Relaxed structures: Al0.6875Ga0.3125Sb/In0.375Al0.625Sb on Al0.8125Ga0.1875Sb(001)

Each layer is strained to the substrate's lattice, and an alloy is one quasirandom cell.

Bulk Al0.6875Ga0.3125Sb, strained in its (001) plane (11 Al, 5 Ga and 16 Sb atoms), relaxed in r2SCAN+rVV10:
32
Lattice="8.7031 0 0 0 8.7031 0 0 0 12.2913" pbc="T T T"
Al 4.355 4.352 0.76
Al 8.7 4.353 0.756
Ga 4.354 8.701 0.755
Al 8.7 8.702 0.755
Sb 2.185 0 2.293
Sb 2.176 4.352 2.297
Sb 6.527 4.354 2.301
Sb 6.518 8.702 2.296
Al 2.18 2.177 3.841
Al 6.523 2.177 3.841
Al 2.18 6.526 3.841
Al 6.523 6.526 3.841
Sb 0 2.174 5.382
Sb 4.352 2.183 5.392
Sb 4.353 6.52 5.389
Sb 8.701 6.529 5.378
Al -0.001 4.355 6.923
Ga 4.354 4.354 6.927
Al 4.353 8.7 6.928
Al 8.702 8.7 6.925
Sb 6.527 0 8.466
Sb 2.186 4.359 8.455
Sb 6.518 4.352 8.462
Sb 2.176 8.695 8.459
Al 2.18 2.174 9.987
Ga 6.522 2.175 9.987
Ga 2.18 6.528 9.986
Ga 6.522 6.529 9.987
Sb 4.359 2.168 11.522
Sb 8.695 2.178 11.511
Sb -0.001 6.526 11.504
Sb 4.352 6.534 11.515

Bulk In0.375Al0.625Sb, strained in its (001) plane (In0.375Al0.625Sb), relaxed in r2SCAN+rVV10:
{"group": "Pm", "cell": {"a": 8.703, "b": 8.703, "c": 12.879, "beta": 90.0}, "sites": [["Al", "1a", 0.5027, 0, 0.0591], ["Al", "1a", 0.5044, 0, 0.5659], ["Al", "1a", 0.9974, 0, 0.0592], ["Al", "1b", 0.5027, 0.5, 0.0591], ["Al", "2c", 0.2535, 0.2468, 0.816], ["Al", "2c", 0.7464, 0.2467, 0.309], ["Al", "2c", 0.747, 0.2467, 0.8159], ["In", "1a", 0.9951, 0, 0.5657], ["In", "1b", 0.5047, 0.5, 0.5662], ["In", "1b", 0.9946, 0.5, 0.5659], ["In", "1b", 0.9975, 0.5, 0.0592], ["In", "2c", 0.2536, 0.2462, 0.3087], ["Sb", "1a", 0.2502, 0, 0.9406], ["Sb", "1a", 0.2604, 0, 0.4457], ["Sb", "1a", 0.7388, 0, 0.4329], ["Sb", "1a", 0.75, 0, 0.9378], ["Sb", "1b", 0.2497, 0.5, 0.4379], ["Sb", "1b", 0.2607, 0.5, 0.9333], ["Sb", "1b", 0.7391, 0.5, 0.9304], ["Sb", "1b", 0.7495, 0.5, 0.4252], ["Sb", "2c", 0.5016, 0.2393, 0.6934], ["Sb", "2c", 0.5097, 0.2499, 0.1782], ["Sb", "2c", 0.9905, 0.2391, 0.1858], ["Sb", "2c", 0.999, 0.2499, 0.701]]}

A superlattice of the two layers (33 Al, 6 Ga, 9 In and 48 Sb atoms), relaxed in r2SCAN:
96
Lattice="8.7031 0 0 0 8.7031 0 0 0 37.7554" pbc="T T T"
Al 0.001 4.39 0.722
Al 0.001 8.661 0.721
Ga 4.351 8.66 0.729
Al 4.351 4.389 0.763
Sb 2.166 4.374 2.281
Sb 6.537 4.373 2.279
Sb 2.182 8.677 2.268
Sb 6.521 8.678 2.266
Al 2.178 2.174 3.793
Al 6.525 2.174 3.793
Al 2.177 6.527 3.84
Al 6.525 6.527 3.834
Sb 0 2.171 5.34
Sb 4.352 2.182 5.347
Sb 4.355 6.521 5.373
Sb 8.7 6.531 5.368
Al 4.353 0.004 6.896
Al 8.702 0.004 6.896
Al -0.001 4.347 6.892
Ga 4.354 4.348 6.896
Sb 6.529 0.003 8.434
Sb 6.519 4.349 8.433
Sb 2.185 4.356 8.426
Sb 2.174 8.698 8.427
Al 2.177 2.171 9.957
Ga 6.524 2.173 9.958
Ga 2.178 6.529 9.958
Ga 6.524 6.53 9.958
Sb 4.358 2.161 11.484
Sb 8.695 2.178 11.483
Sb -0.001 6.525 11.486
Sb 4.352 6.54 11.486
Ga 4.355 0.004 13.026
Al 8.699 0.006 13.023
Al 4.355 4.345 13.001
Al 8.7 4.347 13.027
Sb 2.191 4.339 14.547
Sb 2.182 0.012 14.563
Sb 6.52 0.01 14.568
Sb 6.512 4.342 14.554
Al 2.193 2.184 16.123
Al 6.509 2.184 16.124
Al 2.193 6.52 16.073
Al 6.51 6.52 16.08
Sb 0 2.245 17.639
Sb 0.002 6.46 17.57
Sb 4.35 6.529 17.637
Sb 4.351 2.173 17.707
Al 0.001 4.385 19.213
Al 4.351 4.382 19.215
Al 4.351 8.671 19.222
In 0.001 8.674 19.269
Sb 6.526 4.443 20.75
Sb 2.177 4.443 20.751
Sb 2.284 8.616 20.87
Sb 6.419 8.615 20.868
In 2.212 2.214 22.438
In 6.491 2.213 22.436
Al 2.207 6.491 22.449
Al 6.496 6.491 22.448
Sb 0 6.519 23.941
Sb 4.352 6.424 24.046
Sb 0 2.172 24.1
Sb 4.352 2.27 24.206
In 4.352 8.66 25.749
In 0 4.389 25.758
Al 4.352 4.388 25.758
In 0 8.655 25.754
Sb 2.271 4.366 27.396
Sb 6.432 4.366 27.396
Sb 2.178 8.695 27.496
Sb 6.525 8.695 27.496
Al 2.206 2.209 28.975
Al 6.497 2.209 28.975
Al 2.207 6.5 28.974
Al 6.496 6.5 28.975
Sb 0 6.423 30.442
Sb 0 2.281 30.478
Sb 4.352 2.181 30.584
Sb 4.352 6.525 30.55
Al 0 4.377 32.114
Al 4.352 4.375 32.119
In 0 8.683 32.075
Al 4.352 8.682 32.111
Sb 2.176 4.437 33.655
Sb 6.527 4.436 33.655
Sb 2.253 8.622 33.717
Sb 6.451 8.623 33.718
In 2.191 2.193 35.319
In 6.512 2.193 35.32
Al 2.19 6.514 35.318
Al 6.513 6.514 35.318
Sb 0 6.525 36.86
Sb 4.351 6.514 36.896
Sb 0.001 2.175 37.027
Sb 4.351 2.181 37.062
